Relaxed structures from a DFT study of these cases:
- an O vacancy with added N near the interface of amorphous Al2O3 on amorphous InGa3Zn2O8
- an O vacancy near the interface of amorphous Al2O3 on amorphous InGa3Zn2O8

They can include metastable forms and reference structures, such as a clean host or a free molecule. Learned potentials proposed many of the starting structures, and made any amorphous part.

A periodic cell (Al52Ga30In10NO157Zn20, charge +1), relaxed in r2SCAN:
270
Lattice="11 0 0 0 11 0 0 0 25.3497" pbc="T T T"
Ga 8.351 4.088 0.334
O 7.837 9.323 0.254
O 0.315 9.982 0.28
In 2.438 3.886 0.359
Zn 7.495 0.275 0.59
Zn 3.602 0.747 0.735
O 5.593 7.092 0.717
Ga 5.48 5.159 0.971
Ga 3.408 7.294 1.02
Ga 9.59 9.143 0.962
O 5.776 3.155 1.184
O 3.627 5.421 1.17
O 8.966 5.604 1.186
O 1.53 7.806 1.254
In 0.025 6.266 1.363
O 8.896 2.899 1.631
Zn 10.851 2.971 1.595
O 0.338 1.102 1.733
O 2.974 2.343 1.688
O 3.316 10.132 1.718
Zn 1.46 9.769 1.903
O 6.27 0.348 2.132
O 8.982 10.603 2.112
O 0.705 4.493 2.378
O 9.864 7.871 2.393
Ga 6.042 2.082 2.613
O 5.979 5.461 2.802
Zn 8.343 6.459 2.843
O 3.939 7.82 2.763
Ga 10.288 0.446 3.117
O 7.225 8.007 3.074
Zn 8.679 3.669 3.349
Ga 5.615 7.244 3.303
Ga 3.868 9.884 3.438
In 7.283 10.024 3.43
Ga 2.806 2.042 3.459
O 0.386 9.915 3.596
O 4.643 2.535 3.859
Zn 4.738 4.561 3.915
O 0.944 6.748 3.863
O 7.25 2.433 3.965
Ga 10.75 8.149 3.989
O 2.875 0.367 4.113
Ga 1.246 4.826 4.102
O 9.979 1.889 4.273
O 8.709 5.256 4.341
Zn 2.798 7.15 4.305
O 5.426 9.811 4.402
O 1.743 2.957 4.604
O 3.088 5.226 4.691
O 8.631 10.68 4.925
O 2.954 8.931 5.014
O 5.159 7.229 5.139
Zn 1.624 10.39 5.127
Ga 8.304 1.516 5.223
Ga 5.483 2.45 5.558
O 5.884 4.261 5.63
O 10.078 8.036 5.662
O 0.513 4.713 5.845
Zn 10.702 2.917 5.861
Ga 4.623 8.861 5.95
O 6.659 1.174 6.164
In 7.789 4.998 6.234
Zn 4.788 5.873 6.392
O 8.756 2.88 6.495
In 2.439 3.863 6.54
Zn 10.742 6.338 6.602
O 4.038 2.42 6.737
In 9.105 9.58 6.682
O 0.596 10.318 6.698
O 4.524 10.447 6.994
O 7.081 9.162 7.216
O 0.948 2.464 7.442
Ga 6.3 10.807 7.384
O 9.174 5.78 7.499
O 1.336 7.054 7.482
O 6.307 6.008 7.635
Zn 1.541 0.614 7.741
O 3.649 5.088 7.746
O 4.221 8.037 7.758
Ga 0.868 8.757 7.752
O 8.86 0.26 8.057
Ga 4.439 1.899 8.448
In 8.014 2.203 8.449
O 10.121 8.872 8.456
O 6.114 1.139 8.723
Zn 2.895 6.716 8.688
Ga 3.857 9.763 8.664
In 6.181 7.813 8.765
O 3.135 0.726 8.906
Ga 5.43 4.819 8.91
O 2.039 9.485 8.93
O 7.115 3.986 9.068
Ga 0.362 2.723 9.213
Zn 8.778 5.099 9.236
O 9.633 3.2 9.51
O 5.465 9.67 9.645
O 0.25 0.866 9.721
O 4.505 3.281 9.655
O 1.628 3.938 9.801
Ga 9.601 10.907 9.752
O 4.86 6.295 9.937
Ga 9.512 7.878 9.864
O 7.785 7.317 9.974
Zn 1.892 0.002 10.358
O 10.068 6.21 10.36
Zn 6.293 0.201 10.566
O 8.209 0.952 10.557
O 2.142 6.919 10.629
Ga 3.091 3.328 10.811
O 9.837 9.44 10.948
In 0.775 5.401 11.134
O 2.98 9.802 11.358
O 2.463 1.747 11.536
In 9.126 2.559 11.621
Ga 4.45 6.347 11.731
Zn 7.877 6.273 11.7
O 10.995 3.498 11.946
Ga 2.214 8.272 11.914
O 5.314 1.03 12.043
O 3.542 4.661 12.029
O 8.253 4.438 12.167
O 6.103 6.827 12.403
Zn 3.66 0.184 12.52
O 10.297 1.088 12.802
Ga 1.077 1.558 12.789
Ga 9.876 9.04 12.765
O 8.527 7.786 12.938
O 3.531 7.443 12.969
O 0.652 8.283 13.025
O 0.634 5.608 13.264
Ga 6.198 1.882 13.362
O 1.937 0.062 13.508
Ga 6.762 8.188 13.492
O 8.044 2.103 13.616
Al 0.058 4.023 13.649
O 6.016 3.682 13.696
Zn 4.143 4.155 13.746
O 6.587 9.986 13.71
Al 7.852 4.08 13.85
O 1.288 2.843 14.071
Al 0.705 6.991 14.289
O 9.753 9.986 14.329
Ga 9.466 0.908 14.528
O 9.586 4.015 14.622
O 7.539 5.57 14.848
Al 3.772 7.465 14.786
O 5.561 1.35 15.069
O 4.267 5.684 15.054
O 5.811 7.591 15.077
O 3.316 9.25 15.079
Al 1.957 10.436 15.127
Al 6.505 10.826 15.227
O 2.126 6.744 15.255
O 10.33 7.195 15.363
O 3.342 3.397 15.466
Al 5.937 5.761 15.69
O 8.127 0.263 15.847
Al 1.505 2.474 15.828
Al 9.952 8.957 15.787
O 10.59 1.84 15.877
Al 2.626 5.099 15.875
Al 8.742 6.456 15.856
O 2.306 0.899 16.039
Al 4.844 2.669 16.12
O 8.304 8.229 16.092
O 0.632 9.634 16.085
O 0.942 4.247 16.169
Al 9.884 3.477 16.364
O 5.728 9.836 16.428
O 5.885 4.089 16.541
Al 6.587 8.268 16.671
Al 4.073 9.376 16.681
O 8.203 2.744 16.83
O 8.979 5.067 17.048
O 4.189 7.679 17.041
O 6.807 6.425 17.209
Al 8.113 1.104 17.407
Al 7.377 4.152 17.489
O 4.374 1.887 17.586
O 2.81 5.301 17.616
O 2.95 10.16 17.677
O 1.657 2.491 17.811
Al 1.171 9.599 17.825
Al 2.77 0.982 17.914
O 6.635 0.635 18.233
O 10.408 3.424 18.197
Al 1.357 4.32 18.176
Al 3.016 6.983 18.151
O 1.541 7.942 18.256
O 10.32 9.076 18.326
O 6.951 8.707 18.386
O 9.452 0.762 18.511
O 0.312 5.768 18.493
O 0.989 0.191 18.638
Al 0.036 1.772 18.561
Al 9.758 5.069 18.797
Al 7.338 7.069 18.871
O 9.036 6.747 19.021
Al 10.896 7.445 18.987
Al 5.249 1.606 19.113
N 7.381 3.923 19.403
Al 6.493 10.193 19.37
Al 9.517 10.224 19.452
O 5.921 3.336 19.567
O 3.544 0.918 19.653
O 3.58 6.818 19.802
O 4.92 9.429 19.822
O 6.053 6.472 19.905
O 1.932 4.252 19.997
O 0.522 1.896 20.287
O 7.997 10.021 20.316
Al 1.014 0.142 20.53
O 5.947 0.744 20.515
O 9.786 4.731 20.572
Al 5.949 4.861 20.564
O 2.123 9.703 20.591
O 0.194 7.438 20.723
Al 5.005 7.832 20.692
Al 3.758 10.443 20.684
Al 2.937 5.509 20.771
O 10.466 10.367 20.886
Al 8.389 3.851 21.125
Al 1.397 3.054 21.221
O 4.35 4.593 21.357
Al 0.093 5.774 21.605
Al 1.768 8.137 21.601
O 6.429 8.262 21.689
Al 6.733 1.384 21.906
O 8.329 2.236 21.95
O 7.137 4.842 21.938
O 1.88 6.271 21.924
O 3.674 8.206 21.924
Al 7.65 9.415 21.975
O 2.78 2.464 22.216
O 1.12 0.397 22.304
O 0.534 4.047 22.343
O 3.983 10.93 22.453
Al 4.201 3.406 22.682
Al 10.686 10.231 22.693
O 5.711 2.496 22.799
O 9.18 9.051 22.819
O 6.9 10.857 22.806
Al 2.58 0.873 23.053
O 10.14 6.023 23.062
O 0.883 8.848 23.08
Al 6.693 5.717 23.435
O 5.074 6.251 23.381
Al 4.257 7.755 23.509
Al 5.312 10.635 23.624
Al 8.937 1.972 23.685
Al 9.381 7.463 23.658
O 10.105 0.641 23.925
Al 10.972 4.342 23.978
O 9.326 3.655 24.126
O 7.687 7.053 24.06
O 5.391 8.994 24.204
O 4.109 3.473 24.429
O 2.921 7.913 24.64
O 2.194 0.657 24.714
O 7.539 1.824 24.758
Al 5.778 2.563 24.754
O 6.709 4.559 24.833
Al 1.127 8.414 24.832
O 5.129 0.837 24.883
O 0.602 2.778 25.033
O 0.969 5.322 25.055
O 10.344 7.784 25.1
Al 6.659 8.113 25.111
Al 0.498 0.875 25.243

A periodic cell (Al52Ga30In10NO157Zn20, charge +1), relaxed in r2SCAN:
270
Lattice="11 0 0 0 11 0 0 0 25.3497" pbc="T T T"
Ga 8.354 3.881 0.238
O 7.867 9.387 0.244
O 0.276 9.896 0.294
In 2.503 3.896 0.459
Zn 7.589 0.35 0.738
Zn 3.607 0.674 0.703
O 5.593 7.18 0.743
Ga 9.579 9.085 0.949
Ga 5.532 5.228 0.984
Ga 3.397 7.322 1.055
O 5.77 3.192 1.217
O 8.929 5.437 1.179
O 3.672 5.455 1.199
O 1.484 7.718 1.243
In 10.96 6.172 1.288
O 8.967 2.793 1.619
O 2.985 2.285 1.692
Zn 10.914 2.845 1.733
O 3.292 10.091 1.735
O 0.368 0.965 1.789
Zn 1.437 9.722 1.917
O 8.98 10.555 2.147
O 6.265 0.35 2.179
O 9.843 7.787 2.345
O 0.765 4.445 2.355
Ga 6.023 2.09 2.624
O 6.005 5.504 2.817
Zn 8.279 6.407 2.773
O 3.914 7.813 2.809
O 7.236 8.004 3.091
Ga 10.281 0.364 3.182
Zn 8.673 3.688 3.263
Ga 5.609 7.28 3.339
Ga 2.812 2.006 3.47
Ga 3.846 9.854 3.458
In 7.274 10.015 3.471
O 0.371 9.82 3.612
O 4.638 2.536 3.873
O 7.269 2.455 3.941
Zn 4.755 4.567 3.9
O 0.941 6.707 3.893
Ga 10.705 8.063 3.965
O 2.861 0.337 4.133
Ga 1.26 4.806 4.096
O 10.014 1.861 4.278
O 8.725 5.245 4.302
Zn 2.781 7.134 4.359
O 5.412 9.783 4.412
O 1.75 2.94 4.598
O 3.103 5.207 4.692
O 8.66 10.69 4.916
O 2.945 8.913 5.057
Zn 1.598 10.347 5.126
Ga 8.316 1.536 5.199
O 5.162 7.231 5.169
Ga 5.492 2.454 5.562
O 5.906 4.261 5.616
O 10.033 8.001 5.641
O 0.525 4.695 5.846
Zn 10.72 2.897 5.853
Ga 4.617 8.86 5.98
O 6.667 1.162 6.126
In 7.818 5.001 6.201
Zn 4.814 5.846 6.389
O 8.764 2.883 6.483
In 2.447 3.856 6.538
Zn 10.755 6.332 6.588
O 4.053 2.428 6.739
In 9.124 9.579 6.673
O 0.564 10.31 6.693
O 4.534 10.457 7.007
O 7.092 9.168 7.204
O 0.964 2.443 7.431
Ga 6.316 10.815 7.376
O 9.19 5.765 7.485
O 1.354 7.06 7.451
O 6.326 6.01 7.632
Zn 1.552 0.59 7.736
O 3.662 5.084 7.739
O 4.224 8.055 7.784
Ga 0.874 8.753 7.75
O 8.859 0.263 8.051
Ga 4.455 1.914 8.449
In 8.031 2.219 8.436
O 10.129 8.861 8.443
O 6.132 1.156 8.704
Zn 2.913 6.714 8.656
Ga 3.869 9.787 8.688
In 6.191 7.821 8.755
O 3.148 0.749 8.911
Ga 5.455 4.825 8.912
O 2.033 9.534 8.903
O 7.131 3.991 9.077
Ga 0.374 2.731 9.193
Zn 8.785 5.116 9.231
O 9.649 3.215 9.49
O 5.489 9.686 9.648
O 0.246 0.885 9.724
O 4.525 3.291 9.66
Ga 9.598 10.931 9.744
O 1.647 3.947 9.768
O 4.877 6.296 9.929
Ga 9.52 7.892 9.862
O 7.796 7.321 9.96
O 10.09 6.229 10.338
Zn 1.895 0.058 10.358
Zn 6.307 0.227 10.56
O 8.216 0.979 10.553
O 2.163 6.944 10.579
Ga 3.099 3.345 10.799
O 9.822 9.468 10.933
In 0.801 5.417 11.091
O 3.004 9.846 11.316
O 2.463 1.776 11.542
In 9.138 2.588 11.602
Zn 7.848 6.307 11.689
Ga 4.435 6.366 11.713
Ga 2.218 8.317 11.837
O 0.01 3.527 11.916
O 5.313 1.054 12.026
O 3.518 4.688 12.018
O 8.246 4.469 12.11
O 6.082 6.901 12.365
Zn 3.669 0.21 12.512
O 10.302 1.144 12.823
Ga 1.089 1.589 12.81
Ga 9.868 9.09 12.754
O 3.501 7.482 12.93
O 8.515 7.834 12.926
O 0.66 8.338 12.942
O 0.676 5.636 13.219
Ga 6.174 1.923 13.35
O 1.958 0.088 13.514
Ga 6.746 8.261 13.451
O 8.022 2.152 13.597
O 5.982 3.732 13.619
Al 0.064 4.061 13.612
Zn 4.086 4.155 13.748
O 6.601 10.056 13.71
Al 7.837 4.106 13.788
O 1.302 2.898 14.073
Al 0.765 7.049 14.193
O 9.735 10.046 14.319
Ga 9.458 0.982 14.546
O 9.579 4.054 14.558
O 7.522 5.634 14.732
Al 3.766 7.512 14.735
O 4.228 5.729 15.006
O 5.789 7.641 15.019
O 5.538 1.399 15.066
O 3.346 9.282 15.091
Al 1.999 10.488 15.146
O 2.123 6.807 15.242
O 10.373 7.284 15.212
Al 6.511 10.89 15.233
O 3.328 3.457 15.507
Al 5.912 5.795 15.562
Al 8.835 6.479 15.644
Al 9.973 8.987 15.739
Al 1.492 2.535 15.845
O 8.112 0.378 15.865
O 10.577 1.924 15.875
Al 2.594 5.16 15.893
O 2.32 0.971 16.035
Al 4.851 2.722 16.143
O 8.337 8.211 16.059
O 0.636 9.689 16.078
O 0.906 4.304 16.186
Al 9.893 3.59 16.363
O 5.913 4.135 16.43
O 5.776 9.856 16.424
Al 6.622 8.268 16.625
Al 4.121 9.39 16.697
O 9.049 5.193 16.855
O 8.199 2.864 16.966
O 6.676 6.412 17.124
O 4.248 7.702 17.077
Al 7.431 4.436 17.339
Al 8.089 1.189 17.459
O 4.423 1.968 17.639
O 2.733 5.36 17.645
O 2.971 10.223 17.623
O 1.655 2.532 17.822
Al 1.225 9.638 17.788
Al 2.802 1.048 17.914
O 10.425 3.436 18.222
Al 1.266 4.375 18.216
Al 3.099 7.003 18.188
O 1.635 7.969 18.166
O 6.646 0.623 18.311
O 6.921 8.617 18.38
O 10.338 8.962 18.356
O 9.477 0.748 18.478
O 0.988 0.185 18.632
Al 0.046 1.772 18.568
O 0.085 5.781 18.565
Al 6.938 6.936 18.833
Al 0.161 7.464 18.993
Al 9.632 4.84 19.078
Al 5.252 1.583 19.195
N 7.671 4.762 19.199
O 8.433 6.2 19.281
Al 6.472 10.113 19.393
Al 9.562 10.204 19.417
O 3.531 0.94 19.648
O 4.846 9.356 19.727
O 3.442 6.89 19.886
O 6.066 2.945 20.11
O 1.894 4.319 20.052
O 5.85 6.438 20.074
O 8.04 10.011 20.249
O 0.563 1.89 20.289
Al 1.06 0.142 20.537
O 5.846 0.497 20.612
Al 6.2 4.726 20.58
O 2.191 9.737 20.608
O 0.304 7.433 20.717
Al 3.866 10.498 20.694
O 9.983 4.607 20.783
Al 4.948 7.866 20.771
Al 2.994 5.505 20.855
O 10.508 10.344 20.856
Al 1.395 3.062 21.243
O 4.421 4.593 21.392
Al 6.652 1.854 21.487
Al 1.845 8.152 21.614
Al 0.192 5.774 21.66
O 6.363 8.505 21.685
Al 7.691 9.543 21.937
O 8.322 2.361 21.994
O 1.925 6.27 22.03
O 3.671 8.265 21.992
O 7.247 4.922 22.072
O 2.781 2.431 22.221
Al 8.917 4.23 22.191
O 1.11 0.382 22.325
O 0.631 4.017 22.484
O 4.026 10.957 22.488
Al 4.19 3.398 22.681
Al 10.709 10.178 22.661
O 5.7 2.488 22.845
O 9.847 6.032 22.792
O 9.184 9.044 22.763
O 7.189 0.085 22.874
Al 2.583 0.834 23.072
O 0.896 8.816 23.078
O 5.046 6.38 23.441
Al 8.516 1.353 23.476
Al 6.63 5.788 23.495
Al 9.309 7.464 23.596
Al 4.28 7.908 23.578
Al 5.464 10.806 23.561
O 10.021 0.482 23.907
O 9.333 3.763 23.954
Al 0.096 3.961 24.121
O 7.642 7.114 24.101
O 5.449 9.152 24.201
O 4.078 3.489 24.437
O 2.164 0.565 24.726
O 2.938 8.008 24.7
Al 5.746 2.616 24.779
O 6.681 4.574 24.845
Al 1.114 8.376 24.829
O 5.163 0.888 24.91
O 7.576 1.931 24.874
O 0.955 5.174 25.048
O 10.332 7.693 25.027
O 0.556 2.593 25.129
Al 6.65 8.211 25.125
Al 0.454 0.753 25.264

A periodic cell (Al52Ga30In10NO157Zn20, charge +2, net moment 1 μB), relaxed in r2SCAN:
270
Lattice="11 0 0 0 11 0 0 0 25.3497" pbc="T T T"
O 7.891 9.399 0.238
O 0.347 9.937 0.292
Ga 8.396 4.05 0.36
In 2.542 3.901 0.488
O 5.582 7.169 0.641
Zn 7.623 0.344 0.686
Zn 3.678 0.679 0.737
Ga 9.634 9.12 0.929
Ga 5.554 5.216 1.001
Ga 3.495 7.342 1.032
O 5.841 3.189 1.202
O 3.708 5.46 1.194
O 9.046 5.552 1.199
O 1.587 7.773 1.227
In 0.084 6.24 1.32
O 9.007 2.867 1.62
O 3.058 2.281 1.695
O 3.354 10.068 1.709
O 0.411 1.027 1.815
Zn 10.945 2.896 1.767
Zn 1.49 9.725 1.939
O 6.294 0.354 2.135
O 9.03 10.595 2.113
O 0.882 4.465 2.309
O 9.909 7.847 2.333
Ga 6.055 2.086 2.624
O 6.042 5.514 2.809
Zn 8.374 6.447 2.833
O 3.989 7.804 2.798
O 7.269 8.019 3.009
Ga 10.308 0.384 3.2
Zn 8.727 3.649 3.352
Ga 5.67 7.285 3.387
Ga 3.897 9.84 3.446
In 7.315 10.028 3.433
Ga 2.857 2.004 3.474
O 0.417 9.854 3.616
O 0.956 6.713 3.813
O 7.302 2.43 3.93
O 4.676 2.536 3.868
Zn 4.799 4.573 3.914
Ga 10.747 8.099 3.974
O 2.9 0.323 4.105
Ga 1.312 4.806 4.085
O 10.013 1.907 4.266
O 8.731 5.247 4.329
Zn 2.797 7.139 4.312
O 5.467 9.755 4.386
O 1.788 2.949 4.579
O 3.135 5.232 4.676
O 8.707 10.691 4.886
O 2.993 8.903 5.023
Ga 8.315 1.516 5.22
O 5.241 7.218 5.194
Zn 1.662 10.352 5.152
Ga 5.487 2.438 5.58
O 5.905 4.246 5.62
O 10.018 7.981 5.616
O 0.53 4.699 5.808
Zn 10.681 2.929 5.883
Ga 4.661 8.847 5.979
O 6.66 1.132 6.112
In 7.79 5.005 6.233
Zn 4.777 5.847 6.4
O 8.745 2.868 6.494
In 2.429 3.834 6.548
Zn 10.735 6.314 6.589
O 4.038 2.416 6.733
In 9.101 9.554 6.665
O 0.546 10.285 6.661
O 4.529 10.45 6.979
O 7.061 9.145 7.168
O 0.932 2.443 7.425
O 1.346 7.05 7.407
Ga 6.308 10.8 7.391
O 9.188 5.734 7.502
O 6.296 5.995 7.64
O 3.627 5.074 7.736
Ga 0.845 8.73 7.738
Zn 1.476 0.569 7.759
O 4.203 8.04 7.762
O 8.812 0.231 8.047
Ga 4.424 1.899 8.449
O 10.1 8.824 8.43
In 8.004 2.204 8.454
Ga 3.836 9.779 8.649
O 6.106 1.154 8.697
Zn 2.868 6.702 8.668
In 6.158 7.81 8.758
O 3.118 0.732 8.893
Ga 5.419 4.813 8.921
O 2.005 9.53 8.871
O 7.097 3.981 9.073
Ga 0.336 2.726 9.193
Zn 8.744 5.106 9.258
O 9.612 3.198 9.498
O 5.461 9.688 9.607
O 0.219 0.861 9.679
O 4.482 3.28 9.654
Ga 9.565 10.909 9.746
O 1.591 3.944 9.776
O 4.812 6.294 9.918
Ga 9.481 7.874 9.866
O 7.752 7.31 9.966
Zn 1.869 0.044 10.349
O 10.022 6.21 10.378
O 8.184 0.963 10.542
O 2.027 6.946 10.548
Zn 6.275 0.208 10.551
Ga 3.047 3.333 10.786
O 9.796 9.447 10.932
In 0.737 5.399 11.141
O 2.929 9.803 11.31
O 2.423 1.755 11.527
In 9.098 2.567 11.613
Ga 4.415 6.345 11.709
Zn 7.833 6.295 11.723
Ga 2.109 8.287 11.834
O 10.949 3.528 11.941
O 5.288 0.989 12.03
O 3.465 4.682 11.994
O 8.206 4.439 12.13
O 6.045 6.844 12.401
Zn 3.641 0.151 12.499
O 10.271 1.089 12.794
Ga 1.053 1.544 12.793
Ga 9.806 9.072 12.765
O 3.442 7.47 12.868
O 8.446 7.832 12.933
O 0.581 8.302 12.998
O 0.611 5.621 13.287
Ga 6.171 1.805 13.379
O 1.934 0.051 13.502
Ga 6.686 8.216 13.519
O 8.011 2.098 13.605
O 5.955 3.628 13.608
Al 10.997 4.04 13.651
Zn 4.083 4.093 13.687
Al 7.793 4.071 13.806
O 6.538 10.012 13.768
O 1.212 2.838 14.063
Al 0.63 7.029 14.291
O 9.661 10.021 14.332
Ga 9.42 0.95 14.531
O 9.517 4.02 14.612
Al 3.711 7.483 14.637
O 7.493 5.592 14.752
O 4.144 5.69 14.926
O 5.646 7.608 15.028
O 5.514 1.3 15.087
O 3.302 9.232 15.109
Al 1.94 10.434 15.125
O 2.072 6.814 15.262
O 10.227 7.249 15.328
Al 6.491 10.78 15.323
O 3.259 3.39 15.421
Al 5.835 5.797 15.508
Al 1.432 2.493 15.815
Al 2.555 5.109 15.805
Al 9.859 8.99 15.787
O 8.096 0.351 15.882
O 10.518 1.898 15.905
Al 8.62 6.518 15.858
O 2.243 0.916 16.029
Al 4.779 2.666 16.052
O 0.871 4.281 16.139
O 0.577 9.658 16.055
O 8.209 8.27 16.169
O 5.782 4.1 16.332
Al 9.822 3.566 16.38
O 5.766 9.768 16.554
Al 4.087 9.343 16.697
O 8.119 2.915 16.921
Al 6.54 8.136 16.949
O 6.732 6.31 17.033
O 8.982 5.184 17.063
Al 7.23 4.46 17.287
O 4.291 7.721 17.284
Al 8.087 1.243 17.405
O 4.341 1.938 17.562
O 2.745 5.297 17.557
O 2.944 10.184 17.648
O 1.626 2.522 17.791
Al 1.144 9.632 17.773
Al 2.746 1.009 17.869
Al 1.273 4.351 18.146
Al 2.922 6.967 18.069
O 6.622 0.686 18.235
O 10.406 3.499 18.209
O 1.498 7.978 18.203
O 10.297 9.132 18.339
O 9.458 0.877 18.476
Al 0.031 1.835 18.545
O 0.274 5.813 18.545
O 0.971 0.204 18.627
O 7.011 8.697 18.612
Al 9.695 5.116 18.862
Al 10.868 7.499 18.996
Al 5.229 1.63 19.061
N 6.854 4.271 19.162
O 9.035 6.804 19.199
Al 6.551 10.291 19.401
Al 9.603 10.373 19.424
O 3.53 0.959 19.624
O 6.089 3.226 19.661
O 3.406 6.782 19.754
Al 7.56 7.507 19.831
O 1.897 4.245 20.02
O 5.03 9.473 20.011
O 5.987 6.619 20.119
O 0.539 1.896 20.273
O 8.081 10.357 20.315
Al 1.084 0.161 20.501
O 5.898 0.839 20.538
Al 4.697 7.789 20.451
O 9.831 4.733 20.61
O 2.23 9.742 20.611
Al 6.086 4.98 20.746
O 0.279 7.517 20.723
Al 3.831 10.573 20.715
Al 2.928 5.45 20.787
O 10.541 10.374 20.898
Al 1.368 3.047 21.236
O 4.411 4.6 21.345
Al 0.116 5.847 21.53
O 7.465 8.098 21.468
Al 1.815 8.165 21.59
Al 6.848 1.55 21.828
O 3.718 8.135 21.903
O 1.872 6.223 21.955
Al 7.985 9.643 21.958
O 8.443 2.375 22.068
Al 9.008 4.282 22.12
O 7.307 4.934 22.063
O 1.201 0.462 22.283
O 2.78 2.543 22.272
O 0.405 3.974 22.382
O 4.035 10.994 22.476
Al 4.249 3.441 22.706
Al 10.842 10.293 22.725
O 7.011 10.967 22.74
O 5.778 2.554 22.821
O 9.845 6.025 22.782
O 9.365 9.231 22.975
Al 2.633 0.922 23.093
O 1.014 8.887 23.079
O 5.152 6.289 23.306
Al 6.758 5.808 23.522
Al 4.312 7.769 23.505
Al 9.376 7.525 23.582
Al 5.427 10.721 23.573
Al 8.976 1.91 23.721
O 10.213 0.679 23.982
O 9.392 3.708 24.02
O 5.519 9.028 24.023
Al 0.186 4.048 24.11
O 7.735 7.132 24.144
O 4.157 3.494 24.457
O 3.003 7.947 24.641
O 2.239 0.612 24.736
O 7.617 1.901 24.839
Al 5.816 2.587 24.78
Al 1.192 8.401 24.822
O 5.201 0.856 24.88
O 6.782 4.621 24.878
O 1.044 5.26 25.001
O 10.425 7.711 25.008
O 0.669 2.686 25.14
Al 6.697 8.212 25.116
Al 0.561 0.813 25.331
